Relaxed surfaces of CaSb2O6 (P63/mcm)

Miller indices refer to the conventional cell with roughly a = 5.2 Å, c = 10.2 Å. A slab's termination, or an adsorbate's site, needn't be the most stable one. Unless it was free, the lattice is the bulk crystal's, which may come from another functional.

A (0001) slab (4 Ca, 24 O and 8 Sb atoms), relaxed in r2SCAN:
36
Lattice="5.232 0 0 0 9.0622 0 0 0 25.3583" pbc="T T F"
Ca 5.177 0 8.069
O 3.194 0 8.948
O 3.653 2.697 8.919
O 3.653 6.365 8.919
O 0.993 1.669 8.987
O 0.648 4.531 8.978
O 0.993 7.393 8.987
Sb 5.219 3.049 10.049
Sb 5.219 6.013 10.049
Sb 2.63 1.539 10.115
Sb 2.63 7.524 10.115
O 1.93 0 11.176
O 4.304 1.645 11.185
O 1.645 2.883 11.17
O 4.479 4.531 11.171
O 1.645 6.179 11.17
O 4.304 7.417 11.185
Ca 5.23 0 12.698
Ca 2.614 4.531 12.661
O 1.863 0 14.188
O 4.261 1.648 14.188
O 1.688 2.886 14.173
O 4.546 4.531 14.182
O 1.688 6.176 14.173
O 4.261 7.414 14.188
Sb 0.014 2.992 15.243
Sb 0.014 6.07 15.243
Sb 2.603 1.482 15.31
Sb 2.603 7.58 15.31
O 3.264 0 16.38
O 1.037 1.834 16.439
O 3.609 2.862 16.372
O 0.578 4.531 16.411
O 3.609 6.2 16.372
O 1.037 7.228 16.439
Ca 2.561 4.531 17.289

A (0001) slab (2 Ca, 12 O and 4 Sb atoms), relaxed in r2SCAN with the first 9 atoms held:
18
Lattice="5.232 0 0 -2.616 4.5311 0 0 0 23.8687" pbc="T T F"
Sb 2.616 1.51 10.095
Sb 0 3.021 10.095
O 1.921 0 11.19
O -0.96 1.663 11.19
O 1.656 2.868 11.19
Ca 0 0 12.679
O 1.921 0 14.169
O -0.96 1.663 14.169
O 1.656 2.868 14.169
Ca 0 0 7.863
O 3.256 0 8.906
O 0.988 1.712 8.906
O -1.628 2.819 8.906
Sb 2.616 1.51 15.338
Sb 0 3.021 15.338
O 3.314 0 16.355
O 0.959 1.661 16.355
O -1.657 2.87 16.355

A (10-12) slab (6 Ca, 36 O and 12 Sb atoms), relaxed in r2SCAN:
54
Lattice="5.232 0 0 0 13.7479 0 0 0 24.1839" pbc="T T F"
O 4.243 1.898 7.54
O 3.605 8.772 7.54
O 3.325 4.665 7.646
O 4.523 11.539 7.646
Sb 2.753 2.997 8.23
Sb 5.095 9.871 8.23
O 1.747 1.232 8.312
O 0.869 8.106 8.312
Ca 5.06 5.771 8.722
Ca 2.788 12.645 8.722
O 0.972 3.619 8.871
O 1.644 10.493 8.871
Sb 0.072 1.853 9.182
Sb 2.544 8.727 9.182
O 4.6 0.041 9.653
O 3.248 6.915 9.653
O 3.679 2.803 9.944
O 4.169 9.677 9.944
O 0.953 5.824 10.921
O 1.663 12.698 10.921
O 0.769 1.697 11.049
O 1.847 8.571 11.049
Sb 2.605 6.784 11.519
Sb 0.011 13.658 11.519
O 3.581 5.065 11.833
O 4.267 11.939 11.833
Ca 2.648 2.844 12.092
Ca 5.2 9.718 12.092
O 3.581 0.623 12.351
O 4.267 7.497 12.351
Sb 0.011 5.778 12.665
Sb 2.605 12.652 12.665
O 0.769 3.991 13.135
O 1.847 10.865 13.135
O 1.663 6.738 13.263
O 0.953 13.612 13.263
O 3.679 2.885 14.24
O 4.169 9.759 14.24
O 4.6 5.647 14.531
O 3.248 12.521 14.531
Sb 0.072 3.835 15.001
Sb 2.544 10.709 15.001
O 0.972 2.069 15.313
O 1.644 8.943 15.313
Ca 2.788 6.791 15.462
Ca 5.06 13.665 15.462
O 1.747 4.456 15.871
O 0.869 11.33 15.871
Sb 2.753 2.691 15.954
Sb 5.095 9.565 15.954
O 3.325 1.024 16.538
O 4.523 7.897 16.538
O 4.243 3.79 16.644
O 3.605 10.664 16.644

A (10-13) slab (8 Ca, 48 O and 16 Sb atoms), relaxed in r2SCAN:
72
Lattice="5.232 0 0 2.616 17.078 0 0 0 25.7209" pbc="T T F"
O 1.006 4.15 7.536
O 5.536 16.041 7.461
O 4.748 12.635 7.718
O 3.498 3.36 8.149
O 1.887 6.848 8.206
Sb 4.839 14.508 8.247
Ca 2.57 1.065 8.251
Sb 2.479 5.111 8.45
O 6.866 10.924 8.775
O 3.154 14.975 8.818
Sb 5.166 3.806 9.135
O 0.57 1.884 9.176
O 4.268 5.591 9.167
Ca 5.354 7.775 9.454
O 4.296 10.02 9.456
Sb 5.272 11.794 9.483
O 5.842 13.747 9.75
O 1.568 4.525 10.083
O 3.512 0.622 10.256
Sb 2.632 10.559 10.429
O 3.605 12.287 10.478
O 1.945 8.68 10.583
O 4.437 3.272 10.907
Ca 2.549 14.439 10.877
Sb 5.173 1.432 11.022
O 3.526 16.78 11.02
O 6.219 11.387 11.232
O 4.277 7.362 11.628
Sb 2.557 0.252 11.968
O 1.585 1.997 11.991
O 5.935 15.493 11.986
Ca 2.581 4.192 12.324
O 3.324 10.058 12.263
O 1.66 6.437 12.381
Sb 2.623 8.197 12.384
O 4.194 1.095 12.71
O 3.654 14.074 13.011
Sb 5.226 6.971 13.337
O 6.188 8.732 13.34
Ca 5.267 10.976 13.397
O 4.525 5.111 13.458
O 6.263 13.172 13.729
O 4.529 16.753 13.735
Sb 5.291 14.916 13.753
O 3.571 7.807 14.093
O 1.629 3.781 14.489
Sb 2.675 13.737 14.699
O 6.938 15.466 14.701
Ca 5.299 0.73 14.844
O 3.412 11.897 14.814
O 5.903 6.489 15.138
O 4.243 2.882 15.243
Sb 5.216 4.609 15.292
O 4.336 14.547 15.465
O 6.28 10.643 15.637
O 2.006 1.422 15.971
Sb 2.576 3.375 16.238
O 3.552 5.149 16.265
Ca 2.494 7.394 16.267
O 2.046 13.284 16.544
O 3.58 9.577 16.554
Sb 2.682 11.363 16.586
O 4.694 0.194 16.903
O 0.982 4.245 16.945
Sb 5.369 10.058 17.271
Sb 3.01 0.661 17.474
O 5.961 8.32 17.515
Ca 5.278 14.103 17.47
O 4.35 11.809 17.572
O 3.1 2.534 18.003
O 6.842 11.018 18.185
O 4.928 16.206 18.26

A (11-24) slab (12 Ca, 72 O and 24 Sb atoms), relaxed in r2SCAN:
108
Lattice="9.0622 0 0 0 14.7098 0 0 0 26.7482" pbc="T T F"
O 0 1.389 7.646
O 0 8.255 8.107
O 1.704 3.625 8.385
O 7.359 3.625 8.385
O 2.639 7.643 8.613
O 6.423 7.643 8.613
O 2.779 10.62 8.612
O 6.283 10.62 8.612
Sb 1.456 1.863 8.9
Sb 7.606 1.863 8.9
Ca 0 5.132 8.865
Sb 1.538 9.273 8.872
Sb 7.524 9.273 8.872
Ca 0 12.888 9.043
O 0 10.562 9.108
O 1.694 14.58 9.092
O 7.368 14.58 9.092
O 4.531 14.109 9.366
O 2.999 1.806 10.134
O 6.063 1.806 10.134
Ca 4.531 11.004 10.083
O 0 2.008 10.234
O 4.531 5.933 10.224
O 1.633 5.754 10.489
O 7.429 5.754 10.489
Sb 3.004 7.22 10.485
Sb 6.058 7.22 10.485
Sb 3.048 14.552 10.567
Sb 6.014 14.552 10.567
Ca 4.531 3.569 10.719
O 4.531 8.487 10.717
O 1.622 8.696 10.752
O 7.44 8.696 10.752
O 2.775 12.627 10.959
O 6.287 12.627 10.959
O 0 12.527 11.234
O 4.531 0.152 11.861
O 1.701 0.02 12.035
O 7.361 0.02 12.035
O 0 4.133 12.198
O 2.842 3.912 12.358
O 6.22 3.912 12.358
Sb 1.515 5.405 12.436
Sb 7.548 5.405 12.436
O 2.893 6.835 12.457
O 6.169 6.835 12.457
Ca 0 9.072 12.498
Sb 1.512 12.791 12.496
Sb 7.55 12.791 12.496
Ca 0 1.673 12.605
O 0 6.664 12.75
O 1.604 10.832 12.877
O 7.458 10.832 12.877
O 4.531 10.51 13.015
O 0 13.148 13.733
O 2.927 12.827 13.871
O 6.135 12.827 13.871
O 4.531 2.285 13.998
Ca 4.531 7.276 14.143
O 1.638 2.114 14.291
O 7.424 2.114 14.291
Sb 3.017 3.544 14.312
Sb 6.046 3.544 14.312
Sb 3.019 10.868 14.252
Sb 6.043 10.868 14.252
Ca 4.531 14.587 14.25
O 1.689 5.038 14.39
O 7.373 5.038 14.39
O 4.531 4.816 14.55
O 2.83 8.929 14.714
O 6.232 8.929 14.714
O 0 8.797 14.887
O 4.531 11.132 15.514
O 1.756 11.031 15.789
O 7.306 11.031 15.789
O 2.909 0.253 15.996
O 6.153 0.253 15.996
O 0 0.462 16.031
Ca 0 5.381 16.029
Sb 1.483 9.107 16.181
Sb 7.579 9.107 16.181
Sb 1.527 1.729 16.263
Sb 7.535 1.729 16.263
O 2.898 3.195 16.259
O 6.164 3.195 16.259
O 0 3.016 16.525
O 4.531 6.941 16.514
O 1.532 7.143 16.614
O 7.53 7.143 16.614
Ca 0 12.655 16.665
O 0 9.55 17.382
O 4.531 13.097 17.64
O 2.837 9.079 17.656
O 6.225 9.079 17.656
Ca 4.531 10.771 17.705
Sb 3.075 7.087 17.848
Sb 5.987 7.087 17.848
Ca 4.531 3.817 17.883
Sb 2.993 14.386 17.876
Sb 6.069 14.386 17.876
O 1.892 1.306 18.136
O 7.17 1.306 18.136
O 1.752 13.039 18.136
O 7.31 13.039 18.136
O 2.828 5.324 18.363
O 6.235 5.324 18.363
O 4.531 0.694 18.641
O 4.531 7.56 19.102
